Relaxed structures from a DFT study of Ag on Cu's site at the 1/2⟨110⟩ edge dislocation in Cu (Fm-3m)

They can include metastable forms and reference structures, such as a clean host or a free molecule. Learned potentials proposed many of the starting structures, and made any amorphous part.

The defect in the dipole's cell (AgCu743), relaxed in PBEsol with the first 504 atoms held:
744
Lattice="39.2928 0 0 0.0652 24.6673 2.1821 0 0 8.7284" pbc="T T T"
Cu 5.089 1.185 0.643
Cu 7.713 1.241 0.63
Cu 12.999 1.242 0.629
Cu 15.63 1.194 0.639
Cu 10.354 1.254 0.627
Cu 18.799 7.198 0.646
Cu 26.096 0.787 0.714
Cu 28.706 0.751 0.716
Cu 23.487 0.863 0.704
Cu 20.872 0.974 0.684
Cu 2.47 1.083 0.664
Cu 18.251 1.096 0.66
Cu 4.413 7.314 0.707
Cu 16.393 7.328 0.745
Cu 6.801 7.376 0.841
Cu 14.007 7.36 0.882
Cu 9.194 7.347 0.952
Cu 11.606 7.337 0.968
Cu 11.69 3.262 1.247
Cu 1.09 3.043 1.344
Cu 19.637 3.057 1.338
Cu 3.714 3.163 1.313
Cu 6.355 3.248 1.277
Cu 14.358 3.248 1.267
Cu 17.007 3.177 1.303
Cu 9.016 3.266 1.251
Cu 25.071 9.005 1.345
Cu 27.552 8.967 1.328
Cu 27.433 2.8 1.384
Cu 30.016 2.782 1.385
Cu 32.599 2.797 1.386
Cu 35.184 2.846 1.381
Cu 22.25 2.94 1.364
Cu 24.846 2.852 1.379
Cu 37.776 2.931 1.367
Cu 22.6 9.085 1.366
Cu 20.147 9.207 1.397
Cu 3.089 9.328 1.43
Cu 17.708 9.346 1.448
Cu 22.742 15.31 1.433
Cu 5.526 9.432 1.498
Cu 15.269 9.433 1.52
Cu 20.303 15.45 1.482
Cu 15.375 15.643 1.532
Cu 17.848 15.568 1.511
Cu 7.921 15.679 1.546
Cu 12.893 15.679 1.548
Cu 10.399 9.442 1.607
Cu 12.832 9.444 1.587
Cu 7.966 9.455 1.571
Cu 10.407 15.689 1.554
Cu 10.356 5.27 1.825
Cu 13.034 5.269 1.841
Cu 4.961 5.233 1.935
Cu 15.742 5.24 1.909
Cu 7.671 5.276 1.856
Cu 21.044 5.02 2.031
Cu 38.989 5.01 2.039
Cu 2.3 5.124 2.001
Cu 18.425 5.138 1.986
Cu 28.745 4.833 2.072
Cu 31.298 4.831 2.073
Cu 23.625 4.925 2.056
Cu 26.189 4.862 2.068
Cu 33.853 4.858 2.071
Cu 36.414 4.918 2.061
Cu 23.883 11.112 2.106
Cu 26.346 11.054 2.075
Cu 21.429 11.22 2.137
Cu 24.061 17.325 2.143
Cu 18.982 11.357 2.171
Cu 4.266 11.46 2.203
Cu 6.72 11.522 2.248
Cu 16.533 11.468 2.212
Cu 21.652 17.459 2.234
Cu 24.803 23.457 2.235
Cu 22.181 23.559 2.213
Cu 19.561 23.681 2.189
Cu 3.9 23.779 2.171
Cu 16.947 23.789 2.17
Cu 6.506 23.856 2.16
Cu 9.114 23.892 2.158
Cu 11.727 23.894 2.159
Cu 14.338 23.862 2.16
Cu 9.175 11.532 2.286
Cu 11.625 11.528 2.291
Cu 14.078 11.518 2.26
Cu 19.193 17.585 2.266
Cu 6.636 17.729 2.274
Cu 14.188 17.732 2.275
Cu 16.699 17.677 2.273
Cu 9.154 17.755 2.276
Cu 11.671 17.755 2.277
Cu 3.779 1.138 2.835
Cu 6.399 1.22 2.817
Cu 14.316 1.224 2.814
Cu 16.941 1.15 2.831
Cu 9.031 1.251 2.81
Cu 11.678 1.251 2.809
Cu 24.998 6.94 2.784
Cu 27.512 6.899 2.781
Cu 30.03 6.886 2.78
Cu 32.547 6.896 2.782
Cu 35.064 6.934 2.784
Cu 22.495 7.017 2.787
Cu 37.572 7.008 2.784
Cu 0.765 7.115 2.794
Cu 20.02 7.13 2.805
Cu 3.209 7.248 2.841
Cu 25.143 13.148 2.826
Cu 24.791 0.82 2.893
Cu 27.4 0.765 2.898
Cu 22.18 0.915 2.877
Cu 1.16 1.023 2.858
Cu 19.562 1.036 2.854
Cu 17.591 7.269 2.869
Cu 22.69 13.235 2.871
Cu 20.244 13.369 2.907
Cu 17.794 13.494 2.938
Cu 5.608 7.36 2.953
Cu 15.2 7.36 2.996
Cu 5.47 13.57 2.965
Cu 7.936 13.607 2.993
Cu 10.403 13.612 3.007
Cu 12.869 13.604 2.997
Cu 15.334 13.572 2.97
Cu 20.692 19.578 3.042
Cu 18.099 19.684 3.009
Cu 7.864 19.8 2.985
Cu 10.417 19.815 2.985
Cu 12.971 19.803 2.987
Cu 15.529 19.76 2.993
Cu 12.81 7.347 3.118
Cu 7.995 7.365 3.088
Cu 23.334 19.458 3.099
Cu 10.399 7.336 3.155
Cu 7.683 3.263 3.444
Cu 10.353 3.264 3.428
Cu 13.026 3.259 3.437
Cu 20.946 2.996 3.534
Cu 39.077 2.984 3.539
Cu 2.4 3.104 3.512
Cu 18.324 3.12 3.504
Cu 5.032 3.214 3.477
Cu 15.685 3.222 3.467
Cu 23.833 9.04 3.537
Cu 26.311 8.982 3.518
Cu 28.795 8.958 3.506
Cu 26.14 2.821 3.565
Cu 28.725 2.787 3.567
Cu 31.308 2.786 3.568
Cu 33.891 2.817 3.567
Cu 23.549 2.892 3.555
Cu 36.479 2.884 3.558
Cu 21.371 9.142 3.562
Cu 1.87 9.259 3.587
Cu 18.926 9.278 3.602
Cu 4.307 9.389 3.643
Cu 23.96 15.253 3.582
Cu 21.523 15.38 3.643
Cu 14.05 9.445 3.74
Cu 16.489 9.4 3.664
Cu 6.747 9.452 3.719
Cu 19.077 15.513 3.68
Cu 16.613 15.611 3.704
Cu 6.678 15.664 3.721
Cu 9.164 15.687 3.733
Cu 11.65 15.686 3.735
Cu 14.135 15.665 3.723
Cu 22.108 21.536 3.732
Cu 19.487 21.659 3.703
Cu 6.545 21.821 3.673
Cu 14.296 21.827 3.674
Cu 16.885 21.76 3.683
Cu 9.128 21.856 3.671
Cu 11.711 21.858 3.672
Cu 9.183 9.448 3.778
Cu 11.615 9.441 3.786
Cu 24.745 21.429 3.769
Cu 9.018 5.274 4.016
Cu 11.693 5.269 4.009
Cu 17.093 5.196 4.133
Cu 6.315 5.265 4.074
Cu 14.385 5.262 4.051
Cu 24.909 4.889 4.246
Cu 35.132 4.884 4.25
Cu 22.338 4.968 4.228
Cu 37.699 4.961 4.234
Cu 0.993 5.065 4.204
Cu 19.741 5.077 4.194
Cu 3.622 5.183 4.154
Cu 27.468 4.844 4.253
Cu 30.021 4.828 4.255
Cu 32.575 4.841 4.255
Cu 25.114 11.077 4.273
Cu 22.654 11.16 4.304
Cu 20.205 11.288 4.336
Cu 5.203 23.822 4.347
Cu 15.642 23.831 4.346
Cu 7.809 23.879 4.34
Cu 10.42 23.897 4.341
Cu 13.033 23.882 4.341
Cu 17.758 11.419 4.373
Cu 5.492 11.499 4.407
Cu 15.305 11.501 4.418
Cu 22.862 17.388 4.38
Cu 20.428 17.526 4.438
Cu 26.115 23.425 4.424
Cu 23.492 23.503 4.407
Cu 20.87 23.62 4.383
Cu 18.253 23.739 4.361
Cu 7.948 11.531 4.452
Cu 10.4 11.53 4.475
Cu 12.851 11.526 4.461
Cu 17.949 17.636 4.453
Cu 7.895 17.745 4.457
Cu 12.93 17.747 4.459
Cu 15.445 17.709 4.456
Cu 10.413 17.758 4.459
Cu 20.872 0.974 5.048
Cu 2.47 1.083 5.029
Cu 18.251 1.096 5.024
Cu 5.089 1.185 5.007
Cu 7.713 1.241 4.994
Cu 12.999 1.242 4.993
Cu 15.63 1.194 5.003
Cu 10.354 1.254 4.991
Cu 26.254 6.915 4.964
Cu 28.771 6.889 4.962
Cu 31.288 6.888 4.963
Cu 33.806 6.911 4.966
Cu 23.744 6.974 4.967
Cu 36.32 6.966 4.966
Cu 21.253 7.069 4.975
Cu 38.819 7.058 4.969
Cu 1.993 7.179 4.992
Cu 18.799 7.198 5.011
Cu 23.916 13.183 5.031
Cu 26.096 0.787 5.079
Cu 28.706 0.751 5.08
Cu 23.487 0.863 5.068
Cu 4.413 7.314 5.071
Cu 16.393 7.328 5.109
Cu 21.467 13.3 5.072
Cu 19.02 13.436 5.105
Cu 16.565 13.54 5.136
Cu 6.801 7.376 5.206
Cu 14.007 7.36 5.246
Cu 6.703 13.594 5.162
Cu 9.17 13.612 5.185
Cu 11.636 13.61 5.187
Cu 14.101 13.593 5.167
Cu 22.005 19.517 5.248
Cu 19.391 19.634 5.205
Cu 16.812 19.727 5.182
Cu 6.586 19.781 5.169
Cu 9.141 19.811 5.166
Cu 11.694 19.812 5.167
Cu 14.249 19.785 5.171
Cu 9.194 7.347 5.316
Cu 11.606 7.337 5.332
Cu 24.681 19.411 5.322
Cu 6.355 3.248 5.641
Cu 14.358 3.248 5.632
Cu 9.016 3.266 5.615
Cu 11.69 3.262 5.612
Cu 27.433 2.8 5.749
Cu 35.184 2.846 5.746
Cu 22.25 2.94 5.728
Cu 24.846 2.852 5.743
Cu 37.776 2.931 5.731
Cu 1.09 3.043 5.708
Cu 19.637 3.057 5.702
Cu 3.714 3.163 5.677
Cu 17.007 3.177 5.668
Cu 25.071 9.005 5.709
Cu 27.552 8.967 5.693
Cu 22.6 9.085 5.73
Cu 30.016 2.782 5.75
Cu 32.599 2.797 5.75
Cu 20.147 9.207 5.761
Cu 3.089 9.328 5.794
Cu 17.708 9.346 5.812
Cu 22.742 15.31 5.798
Cu 20.303 15.45 5.846
Cu 5.526 9.432 5.862
Cu 15.269 9.433 5.884
Cu 7.966 9.455 5.936
Cu 15.375 15.643 5.896
Cu 17.848 15.568 5.875
Cu 7.921 15.679 5.91
Cu 10.407 15.689 5.918
Cu 12.893 15.679 5.912
Cu 23.424 21.477 5.933
Cu 20.795 21.598 5.898
Cu 18.184 21.713 5.874
Cu 5.251 21.791 5.859
Cu 7.837 21.843 5.854
Cu 13.003 21.847 5.855
Cu 15.589 21.798 5.86
Cu 10.42 21.861 5.854
Cu 10.399 9.442 5.971
Cu 12.832 9.444 5.951
Cu 7.671 5.276 6.22
Cu 10.356 5.27 6.189
Cu 13.034 5.268 6.205
Cu 18.425 5.138 6.35
Cu 4.961 5.233 6.299
Cu 15.742 5.24 6.273
Cu 28.745 4.833 6.436
Cu 31.298 4.831 6.437
Cu 23.625 4.925 6.421
Cu 26.189 4.862 6.432
Cu 33.853 4.858 6.435
Cu 36.414 4.918 6.425
Cu 21.044 5.02 6.395
Cu 38.989 5.01 6.403
Cu 2.3 5.124 6.365
Cu 26.346 11.054 6.439
Cu 23.883 11.112 6.471
Cu 21.429 11.22 6.501
Cu 18.982 11.357 6.535
Cu 24.061 17.325 6.507
Cu 3.9 23.779 6.536
Cu 16.947 23.789 6.534
Cu 6.506 23.856 6.524
Cu 9.114 23.892 6.523
Cu 11.727 23.894 6.523
Cu 14.338 23.862 6.525
Cu 4.266 11.46 6.567
Cu 6.72 11.522 6.612
Cu 9.175 11.532 6.65
Cu 14.078 11.518 6.624
Cu 16.533 11.468 6.577
Cu 21.652 17.459 6.599
Cu 19.193 17.585 6.631
Cu 6.636 17.729 6.638
Cu 14.188 17.732 6.639
Cu 16.699 17.677 6.637
Cu 9.154 17.755 6.641
Cu 11.671 17.755 6.642
Cu 24.803 23.457 6.599
Cu 22.181 23.559 6.577
Cu 19.561 23.681 6.553
Cu 11.625 11.528 6.655
Cu 24.998 6.94 7.148
Cu 27.512 6.899 7.145
Cu 30.03 6.886 7.144
Cu 32.547 6.896 7.146
Cu 35.064 6.934 7.148
Cu 37.572 7.008 7.148
Cu 22.18 0.915 7.241
Cu 1.16 1.023 7.222
Cu 19.562 1.036 7.218
Cu 3.779 1.138 7.199
Cu 6.399 1.22 7.181
Cu 14.316 1.224 7.178
Cu 16.941 1.15 7.195
Cu 9.031 1.251 7.173
Cu 11.678 1.251 7.173
Cu 22.495 7.017 7.151
Cu 0.765 7.115 7.157
Cu 20.02 7.13 7.168
Cu 3.209 7.248 7.204
Cu 17.591 7.269 7.233
Cu 25.143 13.148 7.19
Cu 22.69 13.235 7.235
Cu 24.791 0.82 7.256
Cu 27.4 0.765 7.262
Cu 5.608 7.36 7.316
Cu 20.244 13.369 7.271
Cu 17.794 13.494 7.303
Cu 5.47 13.57 7.33
Cu 15.334 13.572 7.334
Cu 7.864 19.8 7.349
Cu 10.417 19.815 7.349
Cu 15.2 7.36 7.36
Cu 7.936 13.607 7.357
Cu 10.403 13.612 7.371
Cu 12.869 13.604 7.362
Cu 20.692 19.578 7.406
Cu 18.099 19.684 7.374
Cu 12.971 19.803 7.351
Cu 15.529 19.76 7.357
Cu 10.399 7.336 7.519
Cu 12.809 7.347 7.482
Cu 7.995 7.365 7.452
Cu 23.334 19.458 7.463
Cu 5.032 3.214 7.841
Cu 15.685 3.222 7.83
Cu 7.683 3.263 7.808
Cu 10.353 3.264 7.792
Cu 13.026 3.259 7.801
Cu 26.14 2.821 7.929
Cu 28.725 2.787 7.931
Cu 31.308 2.786 7.932
Cu 33.891 2.817 7.931
Cu 23.549 2.892 7.919
Cu 36.479 2.884 7.921
Cu 20.946 2.996 7.898
Cu 39.077 2.984 7.902
Cu 2.4 3.104 7.875
Cu 18.324 3.12 7.868
Cu 23.833 9.04 7.901
Cu 26.311 8.982 7.882
Cu 28.795 8.958 7.869
Cu 21.371 9.142 7.926
Cu 23.96 15.253 7.947
Cu 1.87 9.259 7.951
Cu 18.926 9.278 7.965
Cu 4.307 9.389 8.007
Cu 16.489 9.4 8.028
Cu 21.523 15.379 8.007
Cu 19.077 15.513 8.045
Cu 6.545 21.821 8.037
Cu 14.296 21.827 8.038
Cu 16.885 21.76 8.048
Cu 9.128 21.856 8.036
Cu 11.711 21.858 8.036
Cu 9.183 9.448 8.142
Cu 14.05 9.445 8.104
Cu 6.747 9.452 8.083
Cu 16.613 15.611 8.069
Cu 6.678 15.664 8.086
Cu 9.164 15.687 8.098
Cu 11.65 15.686 8.099
Cu 14.135 15.665 8.088
Cu 24.745 21.429 8.134
Cu 22.108 21.536 8.097
Cu 19.487 21.659 8.067
Cu 11.615 9.441 8.15
Cu 6.315 5.265 8.438
Cu 9.018 5.274 8.38
Cu 11.693 5.269 8.373
Cu 14.385 5.262 8.414
Cu 3.622 5.183 8.518
Cu 17.093 5.196 8.497
Cu 27.468 4.844 8.616
Cu 30.021 4.828 8.618
Cu 32.575 4.841 8.619
Cu 24.909 4.889 8.609
Cu 35.132 4.884 8.613
Cu 22.338 4.968 8.592
Cu 37.699 4.961 8.597
Cu 0.993 5.065 8.568
Cu 19.741 5.077 8.558
Cu 25.114 11.077 8.637
Cu 22.654 11.16 8.668
Cu 20.205 11.288 8.699
Cu 17.758 11.419 8.737
Cu 22.862 17.388 8.744
Cu 20.87 23.62 8.748
Cu 18.253 23.739 8.725
Cu 5.203 23.822 8.711
Cu 15.642 23.831 8.711
Cu 7.809 23.879 8.705
Cu 10.42 23.897 8.706
Cu 13.033 23.882 8.706
Cu 5.492 11.499 8.771
Cu 7.948 11.531 8.816
Cu 10.4 11.53 8.839
Cu 12.851 11.526 8.825
Cu 15.305 11.501 8.782
Cu 20.428 17.526 8.803
Cu 17.949 17.636 8.818
Cu 7.895 17.745 8.822
Cu 12.93 17.747 8.823
Cu 15.445 17.709 8.821
Cu 10.413 17.758 8.824
Cu 26.115 23.425 8.789
Cu 23.492 23.503 8.771
Cu 26.254 6.915 9.328
Cu 28.771 6.889 9.326
Cu 31.288 6.888 9.327
Cu 33.806 6.911 9.329
Cu 23.744 6.974 9.331
Cu 36.32 6.966 9.33
Cu 21.253 7.069 9.338
Cu 38.819 7.058 9.332
Cu 1.993 7.179 9.356
Cu 23.916 13.183 9.396
Cu 21.467 13.3 9.436
Cu 19.02 13.436 9.47
Cu 16.565 13.54 9.501
Cu 6.703 13.594 9.527
Cu 9.17 13.612 9.549
Cu 14.101 13.593 9.532
Cu 16.812 19.727 9.546
Cu 6.586 19.781 9.534
Cu 9.141 19.811 9.531
Cu 11.694 19.812 9.532
Cu 14.249 19.785 9.536
Cu 11.636 13.61 9.552
Cu 22.005 19.517 9.613
Cu 19.391 19.634 9.57
Cu 24.681 19.411 9.687
Cu 18.184 21.713 10.239
Cu 5.251 21.791 10.224
Cu 7.837 21.843 10.218
Cu 13.003 21.847 10.22
Cu 15.589 21.798 10.224
Cu 10.42 21.861 10.219
Cu 23.424 21.477 10.297
Cu 20.795 21.598 10.263
Cu 31.316 0.752 0.716
Cu 33.926 0.787 0.713
Cu 36.534 0.859 0.704
Cu 39.149 0.967 0.688
Cu 30.037 8.954 1.322
Cu 32.524 8.959 1.329
Cu 35.009 8.994 1.344
Cu 37.484 9.072 1.36
Cu 0.648 9.191 1.385
Cu 25.178 15.215 1.362
Cu 34.923 15.171 1.398
Cu 37.36 15.305 1.439
Cu 0.512 15.438 1.482
Cu 2.967 15.558 1.51
Cu 5.439 15.64 1.53
Cu 28.833 17.306 1.912
Cu 31.237 17.293 1.927
Cu 26.441 17.283 2.003
Cu 28.811 11.034 2.053
Cu 31.277 11.029 2.054
Cu 33.744 11.039 2.078
Cu 36.209 11.096 2.106
Cu 38.664 11.207 2.132
Cu 33.62 17.245 2.093
Cu 1.819 11.34 2.163
Cu 36.062 17.338 2.186
Cu 38.48 17.453 2.235
Cu 27.431 23.405 2.246
Cu 30.073 23.39 2.249
Cu 32.709 23.409 2.243
Cu 35.342 23.462 2.231
Cu 37.974 23.564 2.218
Cu 1.292 23.672 2.192
Cu 1.641 17.576 2.268
Cu 4.13 17.67 2.273
Cu 27.597 13.118 2.781
Cu 30.047 13.113 2.764
Cu 32.499 13.107 2.787
Cu 34.955 13.126 2.838
Cu 30.011 0.748 2.898
Cu 32.623 0.764 2.897
Cu 35.23 0.817 2.891
Cu 37.838 0.906 2.878
Cu 37.407 13.226 2.872
Cu 0.562 13.355 2.904
Cu 3.012 13.482 2.935
Cu 0.155 19.571 3.044
Cu 2.742 19.676 3.01
Cu 5.307 19.755 2.992
Cu 36.825 19.469 3.107
Cu 26.037 19.385 3.181
Cu 28.733 19.376 3.226
Cu 31.409 19.368 3.215
Cu 34.11 19.381 3.168
Cu 31.281 8.955 3.506
Cu 33.767 8.973 3.518
Cu 36.248 9.028 3.534
Cu 26.398 15.2 3.504
Cu 28.831 15.201 3.454
Cu 31.263 15.194 3.46
Cu 33.699 15.176 3.534
Cu 38.715 9.128 3.553
Cu 36.143 15.243 3.597
Cu 38.585 15.367 3.642
Cu 1.739 15.501 3.679
Cu 4.202 15.604 3.702
Cu 38.044 21.536 3.741
Cu 1.361 21.65 3.706
Cu 3.958 21.752 3.684
Cu 27.401 21.386 3.799
Cu 30.074 21.38 3.809
Cu 32.738 21.386 3.79
Cu 35.398 21.429 3.757
Cu 27.636 17.295 4.127
Cu 30.039 17.307 4.086
Cu 27.578 11.04 4.243
Cu 30.043 11.03 4.232
Cu 32.51 11.033 4.246
Cu 32.438 17.278 4.167
Cu 34.977 11.063 4.275
Cu 37.438 11.148 4.3
Cu 0.597 11.27 4.328
Cu 25.251 17.288 4.256
Cu 34.847 17.277 4.275
Cu 3.042 11.405 4.364
Cu 37.266 17.381 4.369
Cu 0.406 17.515 4.437
Cu 28.751 23.394 4.43
Cu 31.395 23.395 4.429
Cu 34.03 23.427 4.415
Cu 36.653 23.497 4.403
Cu 39.278 23.612 4.388
Cu 2.597 23.728 4.364
Cu 2.881 17.627 4.452
Cu 5.382 17.704 4.455
Cu 28.821 13.114 4.949
Cu 26.369 13.127 4.983
Cu 31.271 13.11 4.952
Cu 33.726 13.114 4.995
Cu 36.182 13.171 5.037
Cu 31.317 0.753 5.08
Cu 33.928 0.787 5.077
Cu 36.535 0.859 5.067
Cu 39.145 0.962 5.05
Cu 38.635 13.283 5.069
Cu 1.788 13.42 5.102
Cu 4.241 13.532 5.132
Cu 1.449 19.624 5.207
Cu 4.025 19.719 5.181
Cu 35.455 19.411 5.31
Cu 38.132 19.507 5.254
Cu 27.389 19.376 5.392
Cu 30.068 19.376 5.411
Cu 32.74 19.385 5.37
Cu 30.043 15.2 5.63
Cu 30.037 8.953 5.685
Cu 32.524 8.959 5.692
Cu 35.009 8.994 5.707
Cu 37.484 9.072 5.723
Cu 0.649 9.189 5.749
Cu 25.178 15.215 5.725
Cu 27.613 15.198 5.654
Cu 32.476 15.187 5.672
Cu 34.92 15.206 5.745
Cu 37.372 15.29 5.798
Cu 0.518 15.434 5.844
Cu 2.97 15.557 5.874
Cu 5.44 15.64 5.894
Cu 34.07 21.418 5.948
Cu 36.715 21.47 5.929
Cu 39.346 21.588 5.903
Cu 2.66 21.703 5.876
Cu 26.07 21.399 5.969
Cu 28.735 21.383 5.99
Cu 31.405 21.386 5.988
Cu 28.831 17.307 6.272
Cu 31.235 17.297 6.288
Cu 28.809 11.032 6.416
Cu 31.275 11.025 6.417
Cu 33.743 11.037 6.441
Cu 26.44 17.282 6.366
Cu 33.634 17.291 6.359
Cu 36.21 11.094 6.468
Cu 38.667 11.201 6.494
Cu 1.82 11.338 6.527
Cu 36.081 17.309 6.455
Cu 38.483 17.443 6.593
Cu 1.643 17.573 6.628
Cu 4.131 17.67 6.635
Cu 27.43 23.405 6.61
Cu 30.072 23.393 6.613
Cu 32.714 23.41 6.608
Cu 35.345 23.461 6.594
Cu 37.963 23.549 6.576
Cu 1.289 23.67 6.556
Cu 27.594 13.117 7.145
Cu 30.042 13.106 7.126
Cu 32.493 13.094 7.148
Cu 37.841 0.91 7.243
Cu 34.955 13.122 7.194
Cu 37.414 13.209 7.233
Cu 30.009 0.749 7.263
Cu 32.622 0.766 7.262
Cu 35.231 0.819 7.256
Cu 0.566 13.35 7.268
Cu 3.013 13.481 7.3
Cu 0.148 19.564 7.408
Cu 2.739 19.674 7.374
Cu 5.307 19.754 7.356
Cu 26.037 19.384 7.545
Cu 36.796 19.444 7.462
Cu 34.076 19.467 7.493
Cu 28.729 19.376 7.589
Cu 31.406 19.375 7.585
Cu 28.823 15.198 7.817
Cu 31.248 15.178 7.822
Cu 31.28 8.953 7.87
Cu 33.767 8.971 7.882
Cu 36.248 9.027 7.897
Cu 38.716 9.126 7.917
Cu 33.683 15.148 7.873
Cu 26.395 15.199 7.869
Cu 36.159 15.205 7.947
Cu 38.594 15.357 8.006
Cu 1.744 15.499 8.043
Cu 3.957 21.751 8.048
Cu 4.204 15.604 8.067
Cu 35.405 21.45 8.128
Cu 38.031 21.527 8.094
Cu 1.357 21.647 8.069
Cu 27.399 21.387 8.164
Cu 30.068 21.382 8.174
Cu 32.726 21.403 8.166
Cu 30.014 17.304 8.449
Cu 27.625 17.295 8.492
Cu 32.377 17.259 8.505
Cu 27.578 11.041 8.608
Cu 30.043 11.029 8.596
Cu 32.509 11.027 8.61
Cu 34.978 11.058 8.637
Cu 25.247 17.288 8.621
Ag 34.847 17.335 8.64
Cu 37.439 11.142 8.664
Cu 0.596 11.272 8.693
Cu 3.041 11.405 8.729
Cu 37.331 17.371 8.749
Cu 39.273 23.609 8.748
Cu 2.595 23.727 8.727
Cu 0.431 17.514 8.802
Cu 2.889 17.627 8.817
Cu 5.385 17.705 8.819
Cu 28.749 23.395 8.795
Cu 31.389 23.4 8.795
Cu 34.03 23.431 8.785
Cu 36.659 23.508 8.77
Cu 26.37 13.128 9.348
Cu 28.822 13.114 9.314
Cu 31.272 13.106 9.317
Cu 33.726 13.103 9.355
Cu 36.184 13.16 9.401
Cu 38.631 13.287 9.436
Cu 1.785 13.422 9.467
Cu 4.239 13.533 9.497
Cu 4.027 19.719 9.545
Cu 38.136 19.517 9.614
Cu 1.452 19.626 9.571
Cu 32.765 19.355 9.743
Cu 35.497 19.507 9.719
Cu 27.39 19.377 9.758
Cu 30.071 19.371 9.773
Cu 27.615 15.198 10.02
Cu 30.046 15.199 9.996
Cu 32.481 15.18 10.03
Cu 2.661 21.704 10.24
Cu 26.07 21.4 10.333
Cu 31.408 21.375 10.35
Cu 34.056 21.413 10.329
Cu 36.744 21.508 10.306
Cu 0.057 21.594 10.265
Cu 28.736 21.381 10.354
